Relaxed structures from a DFT study of C on O's site in Ta2O5 (C2/c)

They can include metastable forms and reference structures, such as a clean host or a free molecule. Learned potentials proposed many of the starting structures, and made any amorphous part.

A periodic cell (CO119Ta48, charge +4), relaxed in r2SCAN:
168
Lattice="-12.8228 0 -0.0563 -3.7247 7.3006 -10.7666 -3.7247 -7.3006 -10.7666" pbc="T T T"
O -17.828 -0.353 -20.895
O -7.798 0.46 -20.186
O -10.586 -0.351 -19.53
O -13.098 0.315 -18.976
O -15.975 -0.283 -18.728
O -12.069 -2.073 -18.173
O -18.489 0.291 -18.212
Ta -10.22 -1.206 -17.593
Ta -16.646 1.17 -17.632
Ta -6.691 -1.281 -17.486
O -8.442 -0.503 -17.504
O -14.879 1.926 -17.478
Ta -13.097 1.248 -17.373
O -17.661 -2.097 -16.882
O -11.172 0.415 -16.82
O -17.827 2.686 -16.85
O -7.343 -2.728 -16.308
O -13.693 -0.265 -16.281
O -10.244 -2.161 -16.022
O -16.659 0.241 -16.043
O -9.69 2.854 -15.713
O -12.743 -2.795 -15.495
O -6.36 -0.366 -15.548
O -12.604 2.135 -15.493
C -8.546 2.637 -15.121
Ta -17.289 -1.299 -14.963
Ta -17.331 3.639 -14.964
Ta -10.897 -3.685 -14.909
O -15.554 2.933 -14.875
O -9.121 -4.376 -14.809
O -15.539 -1.993 -14.831
O -9.123 0.416 -14.778
Ta -10.972 1.073 -14.847
Ta -13.776 3.676 -14.751
Ta -7.343 -3.685 -14.728
Ta -13.771 -1.302 -14.737
Ta -7.29 0.902 -14.558
O -5.681 2.1 -14.178
O -11.911 4.525 -14.167
O -5.508 -2.788 -14.145
O -11.905 -0.392 -14.138
O -8.363 2.931 -13.873
O -14.404 0.265 -13.681
O -14.43 5.149 -13.664
O -14.438 -4.615 -13.637
O -7.993 -2.153 -13.602
O -17.323 -5.152 -13.358
O -17.434 -0.23 -13.438
O -17.349 4.578 -13.395
O -10.915 -2.727 -13.327
O -10.912 2.131 -13.335
O -7.008 -4.519 -12.764
O -13.422 -2.1 -12.807
O -13.408 2.785 -12.837
O -7.025 5.177 -12.813
O -7.122 0.396 -12.729
Ta -11.579 -6.061 -12.218
Ta -5.163 -3.661 -12.183
O -16.22 -2.932 -12.161
Ta -11.577 -1.269 -12.169
Ta -5.117 1.293 -12.228
O -16.19 1.963 -12.221
Ta -11.581 3.67 -12.246
Ta -5.169 6.112 -12.21
O -9.802 -5.354 -12.111
Ta -14.453 -3.663 -12.062
O -9.811 -0.54 -12.102
Ta -14.393 1.23 -12.117
O -9.808 4.4 -12.107
Ta -14.434 6.11 -12.068
Ta -8.031 -6.057 -12.028
Ta -8.075 -1.323 -11.955
Ta -8.041 3.77 -11.896
O -12.607 -4.524 -11.467
O -12.596 0.318 -11.502
O -6.205 2.788 -11.516
O -12.593 5.209 -11.488
O -6.181 -2.09 -11.444
O -15.137 -0.264 -11.046
O -8.682 2.132 -11.012
O -15.087 4.569 -10.993
O -15.122 -5.126 -10.914
O -8.714 -2.782 -10.887
O -8.696 7.043 -10.903
O -5.134 0.311 -10.662
O -11.577 2.7 -10.673
O -5.198 5.114 -10.654
O -11.592 -7.031 -10.647
O -5.175 -4.601 -10.593
O -11.548 -2.197 -10.595
O -14.074 2.053 -10.156
O -7.676 -5.223 -10.056
O -14.084 -2.765 -10.122
O -7.665 -0.368 -10.099
O -7.731 4.528 -10.146
Ta -5.779 -1.164 -9.566
Ta -12.215 1.203 -9.566
Ta -12.251 6.057 -9.561
Ta -5.834 -6.116 -9.499
Ta -12.298 -3.686 -9.517
Ta -15.093 -1.172 -9.464
O -10.446 0.488 -9.467
O -4.041 2.887 -9.455
Ta -5.779 3.615 -9.515
Ta -15.13 -6.127 -9.361
O -10.506 -4.429 -9.399
O -4.032 -1.923 -9.429
Ta -8.678 1.208 -9.387
Ta -15.07 3.598 -9.43
O -10.476 5.371 -9.43
Ta -8.765 -3.756 -9.291
Ta -8.731 6.137 -9.302
O -13.296 -5.22 -8.761
O -13.239 -0.357 -8.811
O -6.845 2.093 -8.818
O -13.271 4.512 -8.817
O -6.755 -2.794 -8.713
O -2.922 0.294 -8.255
O -9.341 2.707 -8.279
O -2.987 5.098 -8.291
O -9.299 -2.191 -8.235
O -2.988 -4.662 -8.117
O -12.271 -2.711 -7.953
O -5.816 -0.257 -7.97
O -12.234 2.149 -7.982
O -5.832 4.598 -7.961
O -5.823 -5.196 -7.866
O -14.754 -2.039 -7.513
O -14.746 2.781 -7.457
O -8.3 -4.522 -7.364
O -8.325 0.336 -7.442
Ta -6.445 -3.564 -6.985
Ta -12.844 -1.138 -6.882
Ta -12.902 3.646 -6.876
O -11.086 -0.487 -6.757
Ta -6.496 1.245 -6.839
O -4.717 1.943 -6.758
O -11.131 4.366 -6.77
Ta -2.811 -3.479 -6.709
O -4.675 -2.985 -6.711
Ta -9.305 -1.201 -6.667
Ta -2.943 1.244 -6.669
Ta -9.357 3.651 -6.69
O -7.482 -2.153 -6.066
O -13.914 0.345 -6.137
O -7.514 2.783 -6.103
O -10.022 -2.714 -5.578
O -3.602 -0.28 -5.569
O -10.021 2.156 -5.571
O -12.998 -2.203 -5.349
O -6.513 0.267 -5.282
O -12.917 2.703 -5.29
O -2.687 -2.84 -4.74
O -9.004 -0.359 -4.742
O -2.606 2.077 -4.705
Ta -13.579 1.206 -4.18
O -5.391 -1.891 -4.054
Ta -7.172 -1.213 -4.125
O -11.81 0.483 -4.096
Ta -3.624 -1.186 -3.969
Ta -10.035 1.197 -3.995
O -1.779 -0.364 -3.388
O -8.198 2.08 -3.407
O -4.285 0.285 -2.841
O -7.169 -0.259 -2.557
O -9.69 0.339 -2.046
O -12.493 -0.511 -1.401
O -2.458 0.334 -0.677

A periodic cell (CO119Ta48, charge +1, atomic moments summing to 0.6 μB), relaxed in r2SCAN:
168
Lattice="-12.8228 0 -0.0563 -3.7247 7.3006 -10.7666 -3.7247 -7.3006 -10.7666" pbc="T T T"
O -17.817 -0.334 -20.893
O -7.805 0.502 -20.192
O -10.593 -0.34 -19.55
O -13.112 0.259 -19.013
O -15.958 -0.344 -18.738
O -12.075 -2.087 -18.188
O -18.503 0.316 -18.232
Ta -16.616 1.084 -17.693
Ta -10.235 -1.2 -17.603
O -8.453 -0.504 -17.516
O -14.913 1.938 -17.532
Ta -6.69 -1.24 -17.407
Ta -13.128 1.216 -17.44
O -17.659 -2.11 -16.89
O -11.268 0.356 -16.88
O -18.009 2.529 -16.726
C -6.525 2.169 -16.36
O -7.361 -2.739 -16.31
O -13.775 -0.281 -16.335
O -16.656 0.228 -16.062
O -10.237 -2.158 -16.031
O -10.276 2.741 -16.027
O -12.74 -2.782 -15.505
O -12.757 2.088 -15.504
O -6.332 -0.434 -15.434
O -9.075 0.602 -14.971
Ta -10.906 -3.673 -14.921
Ta -17.307 -1.261 -14.922
Ta -10.907 1.201 -14.941
O -15.57 2.955 -14.867
Ta -17.344 3.684 -14.877
O -9.129 -4.38 -14.817
O -15.523 -1.964 -14.844
Ta -13.758 -1.247 -14.757
Ta -13.784 3.641 -14.773
Ta -7.352 -3.685 -14.725
Ta -7.274 1.145 -14.666
O -11.9 -0.349 -14.194
O -11.93 4.529 -14.188
O -5.503 -2.804 -14.143
O -5.442 2.105 -14.049
O -14.413 0.276 -13.663
O -7.98 2.721 -13.671
O -14.439 -4.596 -13.644
O -8.005 -2.155 -13.625
O -14.441 5.141 -13.643
O -17.318 -5.145 -13.363
O -10.901 -2.706 -13.352
O -17.293 -0.277 -13.361
O -10.893 2.155 -13.361
O -17.291 4.635 -13.337
O -7.013 -4.517 -12.776
O -13.407 -2.086 -12.816
O -6.961 0.345 -12.803
O -13.402 2.79 -12.832
O -6.994 5.219 -12.788
Ta -11.557 3.665 -12.263
Ta -11.588 -6.062 -12.231
Ta -5.162 -3.64 -12.197
O -16.214 -2.924 -12.157
Ta -11.56 -1.203 -12.239
O -9.78 -0.484 -12.173
Ta -5.104 1.238 -12.174
O -9.781 4.365 -12.167
Ta -5.185 6.147 -12.175
O -9.815 -5.348 -12.133
Ta -14.436 -3.628 -12.077
Ta -14.395 1.242 -12.095
O -16.17 1.959 -12.144
Ta -8.003 3.657 -12.073
Ta -14.453 6.113 -12.078
Ta -8.042 -6.051 -12.04
Ta -8.013 -1.209 -12.045
O -12.604 -4.523 -11.486
O -6.178 -2.09 -11.463
O -12.575 0.35 -11.509
O -6.167 2.773 -11.46
O -12.589 5.215 -11.499
O -15.102 -5.129 -10.953
O -8.713 -2.7 -10.959
O -15.095 -0.265 -10.999
O -8.674 2.156 -10.961
O -15.1 4.606 -10.958
O -8.698 7.037 -10.93
O -11.586 -7.029 -10.655
O -11.571 -2.165 -10.669
O -11.569 2.711 -10.684
O -5.179 -4.589 -10.617
O -5.143 0.255 -10.611
O -5.175 5.154 -10.626
O -7.695 -5.201 -10.091
O -14.084 -2.767 -10.134
O -7.665 -0.343 -10.113
O -14.073 2.086 -10.14
O -7.68 4.52 -10.117
Ta -12.23 1.211 -9.561
Ta -12.246 6.018 -9.612
Ta -5.855 -6.084 -9.501
O -10.491 -4.379 -9.466
Ta -12.263 -3.66 -9.547
Ta -5.831 -1.241 -9.513
O -10.457 0.496 -9.473
Ta -5.838 3.636 -9.522
O -10.474 5.348 -9.477
Ta -15.132 -6.096 -9.385
Ta -8.726 -3.652 -9.381
O -4.042 -1.942 -9.387
Ta -15.093 -1.2 -9.423
Ta -8.683 1.207 -9.377
O -4.064 2.924 -9.438
Ta -15.106 3.618 -9.401
Ta -8.69 6.06 -9.369
O -6.884 -2.777 -8.798
O -13.249 -0.335 -8.822
O -6.85 2.09 -8.786
O -13.262 4.511 -8.825
O -13.296 -5.194 -8.745
O -3.02 -4.557 -8.256
O -9.379 -2.153 -8.255
O -9.357 2.707 -8.263
O -2.942 0.287 -8.234
O -2.953 5.111 -8.217
O -12.227 -2.682 -7.993
O -12.236 2.165 -7.988
O -5.846 4.602 -7.952
O -5.858 -5.131 -7.924
O -5.847 -0.272 -7.948
O -14.713 -2.043 -7.483
O -14.751 2.772 -7.452
O -8.4 -4.515 -7.424
O -8.349 0.355 -7.427
Ta -12.904 -1.175 -6.879
Ta -12.914 3.659 -6.862
Ta -6.624 -3.638 -6.845
Ta -3.107 -3.441 -6.793
O -11.141 -0.458 -6.761
Ta -6.507 1.238 -6.838
O -11.138 4.37 -6.777
O -4.868 -2.843 -6.747
Ta -9.372 -1.177 -6.686
Ta -2.954 1.241 -6.654
O -4.729 1.941 -6.749
Ta -9.364 3.665 -6.686
O -7.565 -2.065 -6.093
O -13.934 0.34 -6.119
O -7.523 2.782 -6.1
O -10.053 -2.687 -5.568
O -10.036 2.168 -5.566
O -3.63 -0.268 -5.547
O -12.956 -2.25 -5.37
O -6.516 0.277 -5.267
O -12.915 2.696 -5.293
O -2.631 -2.748 -4.733
O -9.028 -0.335 -4.732
O -2.608 2.081 -4.702
Ta -13.589 1.2 -4.173
O -5.413 -1.922 -4.053
Ta -7.188 -1.22 -4.148
O -11.817 0.484 -4.084
Ta -3.637 -1.215 -3.963
Ta -10.044 1.205 -3.996
O -1.788 -0.34 -3.377
O -8.202 2.091 -3.408
O -4.301 0.285 -2.844
O -7.192 -0.265 -2.573
O -9.7 0.348 -2.044
O -12.496 -0.469 -1.389
O -2.473 0.37 -0.685

A periodic cell (CO49Ta20, charge +1, atomic moments summing to 0.6 μB), relaxed in r2SCAN:
70
Lattice="6.4114 -7.3006 0.0282 -7.7548 -2.4335 5.341 -5.068 -7.3006 -5.3974" pbc="T T T"
Ta -0.744 -13.436 -4.106
O -5.39 -6.876 -4.071
Ta -3.583 -10.986 -3.954
Ta -3.614 -6.168 -4
O -1.798 -14.999 -3.405
O -1.776 -10.102 -3.393
O 2.043 -11.98 -2.902
O -4.294 -9.488 -2.855
O -7.189 -10.013 -2.636
O -0.752 -7.562 -2.564
O -0.77 -12.475 -2.535
O -3.266 -11.84 -2.005
O 3.165 -9.331 -2.016
O -3.265 -6.953 -2.045
Ta 2.085 -10.857 -1.481
O 0.306 -10.189 -1.457
Ta -7.822 -8.533 -1.476
Ta -1.433 -6.057 -1.457
Ta -1.453 -10.944 -1.436
O -6.065 -7.784 -1.398
O -6.042 -12.666 -1.317
Ta -4.286 -8.488 -1.31
O 0.359 -5.38 -1.338
Ta -4.278 -13.369 -1.229
Ta 2.119 -6.116 -1.211
O -2.44 -14.274 -0.718
O -8.848 -11.849 -0.696
O -2.46 -9.384 -0.708
O 3.985 -6.95 -0.676
O -2.479 -4.526 -0.738
O -4.937 -14.918 -0.198
O -4.963 -9.977 -0.187
O 1.508 -7.661 -0.135
O 1.427 -2.721 -0.104
O -7.83 -14.363 0.146
O -1.43 -11.879 0.143
O -7.828 -9.505 0.089
O -1.426 -7.016 0.125
O -1.595 -2.197 0.125
C -4.774 -4.398 0.357
O -3.947 -7.58 0.614
O -3.936 -12.514 0.651
O -10.324 -10.118 0.666
O 2.473 -5.25 0.704
O -4.217 -3.152 0.742
Ta -8.466 -11.001 1.235
Ta -2.109 -8.507 1.231
O -6.714 -6.771 1.21
Ta -8.508 -6.102 1.214
Ta -2.042 -3.763 1.239
O -6.687 -11.692 1.337
O -0.354 -9.256 1.34
Ta -4.934 -10.912 1.386
O -0.302 -4.433 1.359
Ta 1.381 -8.487 1.53
Ta -4.95 -6.138 1.539
O -9.543 -7.64 1.942
O -3.11 -10.07 1.987
O -3.055 -5.247 2.069
O -5.622 -9.44 2.508
O 0.727 -7.018 2.526
O -5.695 -4.681 2.664
O -2.109 -7.583 2.825
O -8.51 -5.137 2.785
O -4.625 -2.094 3.347
O -4.611 -6.954 3.388
Ta -2.76 -10.928 3.938
Ta -2.744 -6.085 3.976
O -0.992 -10.236 4.091
Ta -5.627 -3.642 4.15

A periodic cell (CO49Ta20, charge +3, atomic moments summing to 0.7 μB), relaxed in r2SCAN:
70
Lattice="6.4114 -7.3006 0.0282 -7.7548 -2.4335 5.341 -5.068 -7.3006 -5.3974" pbc="T T T"
Ta -0.782 -13.394 -4.131
O -5.423 -6.845 -4.089
Ta -3.73 -11.027 -3.999
Ta -3.68 -6.148 -3.935
O -1.791 -14.957 -3.366
O -1.742 -10.034 -3.449
O -4.275 -9.507 -2.858
O 2.062 -11.998 -2.704
O -7.177 -10.005 -2.573
O -0.767 -12.436 -2.542
O -0.763 -7.566 -2.528
O -3.224 -11.798 -2.029
O 3.141 -9.407 -2.036
O -3.258 -7 -2.024
Ta -1.432 -10.752 -1.747
Ta -7.793 -8.449 -1.518
O 0.34 -10.159 -1.443
O -6.031 -7.751 -1.398
Ta -1.456 -6.125 -1.367
O -6.003 -12.626 -1.308
Ta 2.16 -10.832 -1.283
Ta -4.283 -8.53 -1.296
O 0.309 -5.393 -1.28
Ta -4.22 -13.349 -1.245
Ta 2.05 -6.199 -1.16
O -2.351 -14.168 -0.666
O -8.829 -11.794 -0.707
O -2.426 -9.451 -0.65
O 3.947 -6.985 -0.642
O -2.65 -4.638 -0.629
O -4.967 -9.989 -0.179
O -4.886 -14.793 -0.061
O 1.415 -7.668 -0.105
O 1.445 -2.725 -0.137
O -7.84 -14.323 0.143
O -0.688 -11.992 0.085
O -7.804 -9.36 0.122
C -5.903 -4.887 0.075
O -1.509 -2.252 0.088
O -1.423 -7.073 0.196
O -3.742 -12.417 0.647
O -10.342 -10.064 0.649
O -3.963 -7.61 0.652
O 2.434 -5.248 0.721
O -4.039 -2.867 0.686
Ta -8.437 -10.83 1.158
O -6.708 -11.657 1.284
Ta -2.099 -8.546 1.305
Ta -8.565 -6.241 1.308
O -0.403 -4.431 1.312
Ta -2.181 -3.692 1.266
Ta -4.942 -10.934 1.392
O -0.349 -9.292 1.417
O -6.739 -6.891 1.42
Ta 1.409 -8.577 1.53
Ta -4.954 -6.309 1.715
O -3.128 -10.067 2.034
O -3.172 -5.253 2.037
O -9.55 -7.641 2.055
O -5.626 -9.473 2.53
O -5.62 -4.609 2.542
O 0.781 -7.038 2.596
O -8.474 -5.085 2.739
O -2.135 -7.551 2.861
O -4.601 -2.083 3.383
O -4.67 -6.992 3.473
Ta -2.721 -10.918 3.95
Ta -2.681 -6.027 3.998
O -0.978 -10.215 4.092
Ta -5.612 -3.652 4.126

A periodic cell (CO119Ta48, charge +3, atomic moments summing to 0.7 μB), relaxed in r2SCAN:
168
Lattice="-12.8228 0 -0.0563 -3.7247 7.3006 -10.7666 -3.7247 -7.3006 -10.7666" pbc="T T T"
O -17.828 -0.352 -20.89
O -7.807 0.461 -20.185
O -10.583 -0.353 -19.528
O -13.071 0.274 -18.976
O -15.982 -0.271 -18.725
O -12.07 -2.082 -18.158
O -18.49 0.312 -18.198
Ta -10.221 -1.212 -17.592
Ta -16.65 1.196 -17.616
O -8.458 -0.468 -17.488
O -14.869 1.92 -17.496
Ta -6.697 -1.231 -17.427
Ta -13.081 1.233 -17.414
O -17.677 -2.083 -16.863
O -17.828 2.703 -16.853
O -11.174 0.414 -16.825
O -7.361 -2.699 -16.281
O -13.697 -0.252 -16.27
C -8.294 2.417 -16.081
O -9.496 2.608 -16.1
O -10.257 -2.155 -16.01
O -16.653 0.261 -16.033
O -12.758 -2.791 -15.476
O -6.369 -0.292 -15.487
O -12.576 2.148 -15.518
Ta -17.328 3.625 -14.959
Ta -10.91 -3.682 -14.903
Ta -17.334 -1.247 -14.936
O -15.541 2.931 -14.877
O -9.135 -4.379 -14.81
O -15.57 -1.963 -14.839
Ta -10.969 1.046 -14.848
Ta -13.76 3.652 -14.755
Ta -7.359 -3.682 -14.72
Ta -13.803 -1.29 -14.734
O -9.133 0.405 -14.736
Ta -7.359 1.006 -14.438
O -11.915 4.533 -14.174
O -5.527 -2.771 -14.136
O -11.914 -0.39 -14.118
O -5.555 2.063 -14.144
O -14.407 0.264 -13.655
O -14.424 5.123 -13.652
O -14.447 -4.623 -13.634
O -8.024 -2.17 -13.591
O -8.017 2.694 -13.61
O -17.33 -5.145 -13.363
O -17.366 -0.241 -13.374
O -10.861 2.196 -13.418
O -17.341 4.579 -13.393
O -10.922 -2.729 -13.316
O -7.017 -4.528 -12.77
O -13.433 -2.102 -12.798
O -13.376 2.769 -12.844
O -7.005 5.214 -12.787
O -7.059 0.324 -12.687
Ta -11.59 -6.069 -12.216
Ta -5.172 -3.652 -12.192
O -16.225 -2.936 -12.168
Ta -11.584 -1.27 -12.16
Ta -5.06 1.328 -12.226
O -16.144 2.002 -12.188
Ta -11.552 3.683 -12.245
Ta -5.167 6.101 -12.202
O -9.811 -5.362 -12.116
Ta -14.46 -3.666 -12.066
O -9.824 -0.529 -12.089
Ta -14.363 1.235 -12.088
O -9.783 4.389 -12.134
Ta -14.436 6.093 -12.068
Ta -8.041 -6.073 -12.038
Ta -8.085 -1.323 -11.955
Ta -8.015 3.679 -12.031
O -12.619 -4.532 -11.47
O -6.189 -2.082 -11.452
O -12.588 0.322 -11.488
O -6.159 2.79 -11.477
O -12.582 5.201 -11.485
O -15.118 -0.252 -11.01
O -15.092 4.585 -10.963
O -15.13 -5.129 -10.908
O -8.756 -2.788 -10.912
O -8.677 2.162 -10.935
O -8.695 7.028 -10.912
O -11.559 2.681 -10.693
O -11.594 -7.037 -10.648
O -5.186 -4.604 -10.616
O -11.566 -2.198 -10.587
O -5.106 0.353 -10.64
O -5.168 5.132 -10.636
O -7.704 -5.229 -10.076
O -14.1 -2.774 -10.116
O -7.676 -0.359 -10.098
O -14.07 2.081 -10.137
O -7.675 4.518 -10.094
Ta -5.775 -1.105 -9.604
Ta -5.847 -6.125 -9.523
Ta -12.332 -3.688 -9.514
O -4.045 -1.918 -9.47
Ta -12.227 1.215 -9.541
Ta -5.823 3.635 -9.507
Ta -12.246 6.057 -9.541
Ta -15.133 -6.139 -9.363
O -10.549 -4.457 -9.425
Ta -15.106 -1.183 -9.435
O -10.46 0.49 -9.441
Ta -8.692 1.21 -9.358
O -4.055 2.918 -9.435
Ta -15.097 3.618 -9.394
O -10.473 5.361 -9.43
Ta -8.817 -3.771 -9.335
Ta -8.692 6.056 -9.346
O -6.821 -2.75 -8.853
O -13.316 -5.222 -8.762
O -13.253 -0.348 -8.807
O -6.848 2.089 -8.78
O -13.271 4.523 -8.798
O -9.332 -2.21 -8.236
O -2.945 0.282 -8.232
O -9.357 2.703 -8.242
O -2.971 5.12 -8.228
O -3.01 -4.667 -8.115
O -5.836 -0.267 -7.965
O -12.239 2.173 -7.971
O -5.84 -5.135 -7.946
O -12.285 -2.719 -7.948
O -5.82 4.599 -7.932
O -14.779 -2.058 -7.482
O -8.307 -4.512 -7.414
O -8.337 0.324 -7.417
O -14.756 2.777 -7.44
Ta -6.495 -3.456 -7.149
O -4.732 -2.843 -6.853
Ta -12.889 -1.161 -6.872
Ta -12.922 3.668 -6.851
O -11.118 -0.495 -6.768
Ta -6.506 1.237 -6.83
Ta -2.905 -3.514 -6.688
Ta -9.35 -1.207 -6.673
O -4.729 1.934 -6.738
Ta -9.37 3.663 -6.668
O -11.144 4.375 -6.749
Ta -2.955 1.236 -6.646
O -7.49 -2.163 -6.074
O -13.927 0.345 -6.128
O -7.523 2.774 -6.084
O -10.028 -2.714 -5.573
O -10.031 2.156 -5.556
O -3.605 -0.285 -5.537
O -12.984 -2.195 -5.332
O -6.504 0.25 -5.273
O -12.928 2.7 -5.285
O -2.682 -2.85 -4.718
O -9.01 -0.367 -4.746
O -2.615 2.084 -4.698
Ta -13.59 1.194 -4.171
O -5.399 -1.964 -4.06
Ta -7.167 -1.224 -4.13
O -11.817 0.48 -4.093
Ta -3.641 -1.222 -3.95
Ta -10.038 1.183 -3.993
O -1.788 -0.361 -3.388
O -8.205 2.078 -3.402
O -4.315 0.266 -2.85
O -7.169 -0.267 -2.564
O -9.69 0.329 -2.045
O -12.484 -0.509 -1.41
O -2.463 0.341 -0.69

A periodic cell (CO119Ta48, charge +6), relaxed in r2SCAN:
168
Lattice="-12.8228 0 -0.0563 -3.7247 7.3006 -10.7666 -3.7247 -7.3006 -10.7666" pbc="T T T"
O -17.836 -0.348 -20.887
O -7.82 0.466 -20.175
O -10.624 -0.322 -19.505
O -13.183 0.382 -18.997
O -15.984 -0.265 -18.713
O -18.517 0.289 -18.208
O -12.093 -2.042 -18.148
Ta -10.284 -1.206 -17.567
Ta -16.689 1.197 -17.63
Ta -6.776 -1.284 -17.548
O -8.491 -0.474 -17.51
O -14.92 1.964 -17.475
Ta -13.159 1.295 -17.387
O -17.637 -2.11 -16.896
O -11.22 0.409 -16.805
O -17.8 2.73 -16.817
O -7.345 -2.762 -16.372
O -13.719 -0.239 -16.283
O -7.579 2.184 -16.058
O -9.848 2.579 -16.058
O -10.261 -2.121 -15.972
O -16.677 0.258 -16.04
C -8.795 1.946 -15.756
O -6.373 -0.504 -15.651
O -12.759 -2.791 -15.493
O -12.688 2.14 -15.466
Ta -17.312 -1.366 -15.092
Ta -17.274 3.802 -15.014
Ta -10.908 -3.699 -14.916
O -8.95 0.928 -14.931
Ta -11.183 1.141 -14.855
O -15.561 2.962 -14.858
O -9.126 -4.367 -14.818
Ta -7.356 -3.671 -14.754
O -15.571 -1.979 -14.806
Ta -13.787 -1.306 -14.754
Ta -13.827 3.781 -14.695
Ta -6.795 0.834 -14.461
O -5.5 -2.783 -14.162
O -11.92 4.534 -14.177
O -11.932 -0.404 -14.136
O -5.7 2.318 -14.064
O -14.451 -4.611 -13.651
O -7.97 -2.082 -13.665
O -14.412 0.265 -13.684
O -14.466 5.223 -13.653
O -5.019 -0.028 -13.598
O -17.335 -5.145 -13.363
O -10.858 2.176 -13.392
O -17.303 4.63 -13.371
O -10.93 -2.762 -13.315
O -7.034 -4.505 -12.792
O -13.441 -2.096 -12.817
O -13.373 2.795 -12.847
O -7.032 5.123 -12.817
O -7.287 0.504 -12.704
Ta -11.573 3.715 -12.251
Ta -11.591 -6.052 -12.221
Ta -5.175 -3.654 -12.199
O -16.237 -2.919 -12.171
Ta -11.588 -1.315 -12.176
O -9.841 -0.532 -12.184
O -16.144 1.98 -12.209
O -9.734 4.338 -12.194
Ta -5.171 6.113 -12.193
O -9.812 -5.355 -12.114
Ta -14.471 -3.668 -12.075
Ta -14.339 1.21 -12.111
Ta -5.067 1.397 -12.141
Ta -8.04 -6.048 -12.041
Ta -8.107 -1.311 -11.983
Ta -14.452 6.165 -12.013
Ta -7.993 3.871 -11.672
O -12.627 -4.518 -11.474
O -6.198 -2.059 -11.492
O -12.584 0.32 -11.52
O -12.569 5.222 -11.493
O -6.172 2.825 -11.427
O -15.134 -0.255 -11.038
O -8.648 2.163 -11
O -15.062 4.56 -11.018
O -15.143 -5.127 -10.921
O -8.763 -2.768 -10.935
O -8.704 7.023 -10.916
O -5.087 0.304 -10.686
O -11.545 2.7 -10.707
O -11.601 -7.021 -10.644
O -5.203 -4.595 -10.614
O -11.557 -2.183 -10.575
O -5.231 5.118 -10.621
O -14.034 2.056 -10.168
O -7.714 -5.218 -10.073
O -14.099 -2.765 -10.125
O -7.664 -0.348 -10.138
O -7.73 4.57 -9.983
Ta -5.801 -1.164 -9.601
Ta -12.185 1.201 -9.601
Ta -5.854 -6.107 -9.516
Ta -12.343 -3.676 -9.514
O -4.056 -1.927 -9.46
Ta -15.121 -1.182 -9.454
O -10.419 0.485 -9.503
Ta -12.241 6.083 -9.539
Ta -15.159 -6.106 -9.356
O -10.549 -4.433 -9.424
Ta -8.662 1.216 -9.38
O -3.992 2.858 -9.44
Ta -15.014 3.605 -9.444
Ta -5.695 3.623 -9.422
O -10.478 5.373 -9.422
Ta -8.823 -3.751 -9.339
Ta -8.768 6.228 -9.261
O -13.321 -5.221 -8.758
O -6.806 -2.77 -8.825
O -13.24 -0.345 -8.838
O -6.822 2.113 -8.806
O -13.263 4.512 -8.821
O -3.004 5.1 -8.356
O -9.339 2.714 -8.284
O -9.313 -2.196 -8.243
O -2.93 0.283 -8.248
O -2.99 -4.641 -8.125
O -5.837 -0.257 -8
O -12.198 2.131 -8
O -5.838 -5.144 -7.926
O -12.293 -2.711 -7.943
O -5.804 4.606 -7.881
O -14.773 -2.055 -7.491
O -8.328 0.341 -7.457
O -14.734 2.776 -7.467
O -8.332 -4.512 -7.385
Ta -6.492 -3.487 -7.095
Ta -12.858 -1.092 -6.946
Ta -12.886 3.59 -6.892
O -11.095 -0.46 -6.807
Ta -6.497 1.237 -6.842
O -4.729 1.949 -6.778
O -11.135 4.368 -6.766
Ta -2.873 -3.498 -6.679
O -4.727 -2.941 -6.732
Ta -9.327 -1.197 -6.675
Ta -2.954 1.246 -6.667
Ta -9.371 3.643 -6.688
O -7.493 -2.146 -6.082
O -13.932 0.355 -6.143
O -7.513 2.786 -6.1
O -10.032 -2.696 -5.575
O -10.028 2.154 -5.577
O -3.632 -0.254 -5.549
O -12.914 -2.091 -5.333
O -6.493 0.256 -5.282
O -12.915 2.693 -5.289
O -9.005 -0.355 -4.756
O -2.631 -2.757 -4.741
O -2.611 2.091 -4.708
Ta -13.6 1.194 -4.171
O -5.402 -1.976 -4.065
Ta -7.158 -1.207 -4.134
O -11.824 0.486 -4.09
Ta -3.657 -1.194 -3.968
Ta -10.046 1.19 -4.001
O -1.804 -0.357 -3.359
O -8.206 2.075 -3.411
O -4.319 0.262 -2.835
O -7.176 -0.263 -2.561
O -9.7 0.352 -2.042
O -12.509 -0.48 -1.348
O -2.482 0.335 -0.681
